Relaxed structures: C2/c PrNbO4(110) on Cmcm KCuO2(110)

2 cells of PrNbO4(110) on 2 of KCuO2(110), with [001] along [001]; the film is strained by +4.5% and −2.4% in the plane and −0.8% along its normal. The learned potential PET-MAD placed the film on the substrate, for up to three pairs of terminations. DFT then relaxed up to 6 Å on each side of the interface, with the rest of the substrate held and the rest of the film rigid, and the same atoms of each slab alone.

The interface (24 Cu, 24 K, 16 Nb, 112 O and 16 Pr atoms), relaxed in r2SCAN+rVV10:
192
Lattice="5.4063 0 0 0 12.3629 0 0 0 56" pbc="T T F"
K 4.056 0.856 6.553
K 4.056 7.038 6.553
O 0.019 5.05 7.443
O 2.691 5.05 7.447
O 0.019 11.231 7.443
O 2.691 11.232 7.447
Cu 1.355 3.853 7.688
Cu 4.058 3.885 7.692
Cu 1.355 10.035 7.688
Cu 4.058 10.067 7.692
O 2.718 2.685 7.981
O 5.395 2.684 7.976
O 2.718 8.867 7.981
O 5.395 8.866 7.976
K 1.352 0.643 9
K 1.352 6.824 9
K 4.056 2.689 10.566
K 4.056 8.871 10.566
O 0.025 0.595 11.422
O 2.678 0.595 11.422
O 0.025 6.776 11.422
O 2.678 6.776 11.422
Cu 4.055 5.657 11.838
Cu 4.055 11.839 11.838
Cu 1.352 5.602 11.858
Cu 1.352 11.783 11.858
O 2.729 4.483 12.273
O 5.381 4.483 12.273
O 2.729 10.664 12.273
O 5.381 10.664 12.273
K 1.352 2.365 13.059
K 1.352 8.547 13.059
K 4.055 4.209 14.669
K 4.055 10.39 14.669
O 0.025 2.091 15.454
O 2.678 2.091 15.454
O 0.025 8.273 15.454
O 2.678 8.273 15.454
Cu 1.352 0.916 15.89
Cu 4.055 0.972 15.87
Cu 1.352 7.098 15.89
Cu 4.055 7.154 15.87
O 2.729 5.979 16.306
O 5.381 5.979 16.306
O 2.729 12.16 16.306
O 5.381 12.16 16.306
K 1.352 3.862 17.091
K 1.352 10.043 17.091
K 4.055 5.705 18.701
K 4.055 11.886 18.701
O 0.025 3.588 19.487
O 2.678 3.588 19.487
O 0.025 9.769 19.487
O 2.678 9.769 19.487
Cu 1.352 2.413 19.923
Cu 4.055 2.468 19.902
Cu 1.352 8.594 19.923
Cu 4.055 8.65 19.902
O 2.729 1.294 20.338
O 5.381 1.294 20.338
O 2.729 7.475 20.338
O 5.381 7.475 20.338
K 1.352 5.358 21.124
K 1.352 11.539 21.124
K 4.055 1.02 22.733
K 4.055 7.201 22.733
O 0.025 5.084 23.519
O 2.678 5.084 23.519
O 0.025 11.265 23.519
O 2.678 11.265 23.519
Cu 4.055 3.965 23.934
Cu 4.055 10.146 23.934
Cu 1.352 3.909 23.955
Cu 1.352 10.091 23.955
O 2.732 2.813 24.407
O 5.381 2.804 24.382
O 2.731 8.987 24.381
O 5.381 8.986 24.384
K 1.359 0.672 25.083
K 1.378 6.874 25.136
K 4.203 2.635 26.841
K 4.069 8.748 26.842
O 2.743 0.298 27.294
O 0.03 6.559 27.401
O 0.099 0.403 27.47
O 2.737 6.644 27.552
Cu 1.39 5.527 28.004
Cu 1.415 11.646 28.046
Cu 4.12 11.698 27.953
Cu 4.098 5.586 28.163
O 2.81 10.563 28.539
O 0.071 4.416 28.588
O 0.001 10.684 28.725
O 2.71 4.557 28.774
K 1.784 2.111 28.969
K 1.169 8.337 29.428
O 2.234 0.267 30.689
O 4.996 6.523 30.682
Pr 3.82 10.775 30.905
Pr 1.065 4.585 30.961
O 0.358 2.359 31.218
O 2.989 8.647 31.242
O 2.967 3.151 31.58
O 0.203 9.269 31.659
Nb 3.917 7.218 32
Nb 1.206 0.95 32.057
O 2.486 6.013 32.23
O 5.211 12.081 32.312
O 5.141 4.718 32.893
O 2.439 10.966 32.88
Nb 3.841 3.375 33.173
Nb 1.154 9.625 33.205
O 2.215 1.352 33.623
O 4.821 7.462 33.646
O 4.901 2.015 33.975
O 2.132 8.247 34.021
O 2.554 4.013 34.36
Pr 1.212 6.03 34.448
O 5.261 10.181 34.408
Pr 3.922 12.204 34.465
Pr 1.255 2.407 35.675
O 5.234 4.412 35.742
Pr 3.954 8.579 35.687
O 2.522 10.593 35.734
O 0.254 0.188 36.164
O 2.957 6.369 36.164
O 2.982 0.851 36.504
O 0.279 7.032 36.504
Nb 4.046 5.066 37.006
Nb 1.343 11.247 37.006
O 2.76 3.753 37.248
O 0.057 9.935 37.248
O 5.38 2.373 37.8
O 2.677 8.555 37.8
Nb 4.105 1.054 38.047
Nb 1.402 7.235 38.047
O 5.17 5.272 38.547
O 2.467 11.454 38.547
O 2.491 5.934 38.895
O 5.194 12.115 38.895
O 2.89 1.685 39.291
Pr 1.491 3.7 39.344
O 0.187 7.867 39.291
Pr 4.194 9.882 39.344
Pr 1.564 0.096 40.603
Pr 4.268 6.278 40.603
O 0.164 2.113 40.653
O 2.867 8.295 40.653
O 3.267 4.043 41.059
O 0.564 10.224 41.059
O 0.589 4.706 41.4
O 3.292 10.887 41.4
Nb 4.357 2.739 41.902
Nb 1.653 8.921 41.902
O 3.07 1.427 42.144
O 0.367 7.608 42.144
O 0.284 0.047 42.696
O 2.987 6.229 42.696
Nb 1.712 4.909 42.943
Nb 4.415 11.09 42.943
O 0.074 2.946 43.443
O 2.777 9.127 43.443
O 2.801 3.607 43.791
O 0.098 9.789 43.791
Pr 1.801 1.374 44.239
O 0.497 5.54 44.187
Pr 4.505 7.555 44.239
O 3.2 11.722 44.187
Pr 4.55 3.926 45.514
Pr 1.847 10.108 45.514
O 3.173 5.961 45.595
O 0.469 12.142 45.595
O 3.656 1.731 45.916
O 0.953 7.912 45.916
O 0.946 2.476 46.389
O 3.649 8.657 46.389
Nb 4.623 0.394 46.816
Nb 1.92 6.576 46.816
O 0.57 5.272 47.084
O 3.273 11.454 47.084
O 3.301 3.972 47.725
O 0.598 10.154 47.725
Nb 1.878 2.751 48.028
Nb 4.581 8.932 48.028
O 0.195 0.633 48.365
O 2.898 6.815 48.365
O 2.816 1.313 48.733
O 0.112 7.494 48.733
Pr 4.699 5.372 48.991
Pr 1.996 11.553 48.991
O 0.874 3.581 49.312
O 3.578 9.762 49.312

The strained slab of C2/c PrNbO4(110) alone (16 Nb, 64 O and 16 Pr atoms), relaxed in r2SCAN+rVV10:
96
Lattice="5.4063 0 0 0 12.3629 0 0 0 32" pbc="T T F"
O 2.372 0.233 6.698
O 4.978 6.369 6.686
Pr 1.119 4.592 7.062
Pr 3.955 10.816 7.094
O 0.365 2.435 7.263
O 3.184 8.662 7.304
O 2.972 3.121 7.641
O 0.443 9.414 7.631
Nb 1.377 1.062 7.991
Nb 3.984 7.159 8.01
O 2.529 5.976 8.296
O 5.392 12.178 8.346
O 5.225 4.706 8.94
O 2.655 10.943 8.967
Nb 3.916 3.352 9.215
Nb 1.303 9.632 9.225
O 2.343 1.378 9.624
O 4.958 7.481 9.61
O 4.986 2.059 10.079
O 2.255 8.233 10.055
O 2.671 4.026 10.413
O 5.385 10.195 10.406
Pr 1.315 6.045 10.502
Pr 4.065 12.239 10.519
Pr 1.377 2.421 11.72
Pr 4.076 8.595 11.703
O 5.365 4.431 11.793
O 2.651 10.609 11.78
O 0.38 0.207 12.206
O 3.083 6.388 12.206
O 3.108 0.87 12.546
O 0.405 7.051 12.546
Nb 4.173 5.085 13.048
Nb 1.47 11.266 13.048
O 2.886 3.772 13.29
O 0.183 9.954 13.29
O 0.1 2.393 13.842
O 2.803 8.574 13.842
Nb 4.231 1.073 14.089
Nb 1.528 7.254 14.089
O 5.296 5.291 14.589
O 2.593 11.473 14.589
O 2.617 5.953 14.937
O 5.32 12.134 14.937
O 3.016 1.704 15.333
O 0.313 7.886 15.333
Pr 1.617 3.719 15.386
Pr 4.321 9.901 15.386
Pr 1.69 0.116 16.645
Pr 4.394 6.297 16.645
O 0.29 2.132 16.695
O 2.993 8.314 16.695
O 3.393 4.062 17.101
O 0.69 10.243 17.101
O 0.715 4.725 17.442
O 3.418 10.906 17.442
Nb 4.483 2.758 17.943
Nb 1.78 8.94 17.943
O 3.196 1.446 18.185
O 0.493 7.627 18.185
O 0.41 0.066 18.738
O 3.113 6.248 18.738
Nb 1.838 4.928 18.984
Nb 4.541 11.109 18.984
O 0.2 2.965 19.485
O 2.903 9.146 19.485
O 2.927 3.626 19.833
O 0.224 9.808 19.833
O 0.623 5.559 20.229
O 3.326 11.741 20.229
Pr 1.927 1.393 20.281
Pr 4.631 7.574 20.281
Pr 4.676 3.945 21.555
O 3.299 5.98 21.637
Pr 1.973 10.127 21.555
O 0.596 12.161 21.637
O 3.782 1.75 21.958
O 1.079 7.931 21.958
O 1.072 2.495 22.431
O 3.775 8.677 22.431
Nb 4.749 0.413 22.858
Nb 2.046 6.595 22.858
O 0.696 5.291 23.126
O 3.399 11.473 23.126
O 3.427 3.991 23.767
O 0.724 10.173 23.767
Nb 2.004 2.77 24.069
Nb 4.707 8.951 24.069
O 0.321 0.652 24.407
O 3.024 6.834 24.407
O 2.942 1.332 24.775
O 0.238 7.513 24.775
Pr 4.825 5.391 25.033
Pr 2.122 11.572 25.033
O 1 3.6 25.354
O 3.704 9.781 25.354
